Relaxed structures from a DFT study of the gas-phase addition MoO2Br2 + NH3 → MoO(NH2)(OH)Br2

They can include metastable forms and fragments. Learned potentials proposed many of the starting structures.

A free molecule (2 Br, 3 H, 1 Mo, 1 N and 2 O atoms, singlet), relaxed in ωB97X-D3(BJ):
9
pbc="F F F"
Mo -0.32 0.203 0.283
Br -1.625 1.747 -1.059
Br 2.142 -0.408 0.45
N -0.191 -1.148 -1.057
H 0.604 -1.365 -1.641
H -0.874 -1.898 -1.045
O 0.344 1.596 1.335
H 1.277 1.825 1.43
O -1.358 -0.553 1.305

The reactants' complex (2 Br, 3 H, 1 Mo, 1 N and 2 O atoms, singlet), relaxed in ωB97X-D3(BJ):
9
pbc="F F F"
Mo -0.591 0.72 0.308
Br -2.504 2.2 0.423
Br -1.606 -0.464 -1.636
O 0.691 1.77 0.131
O -0.546 0.036 1.828
N 0.96 -0.88 -0.203
H 0.554 -1.808 -0.131
H 1.748 -0.811 0.436
H 1.293 -0.763 -1.155
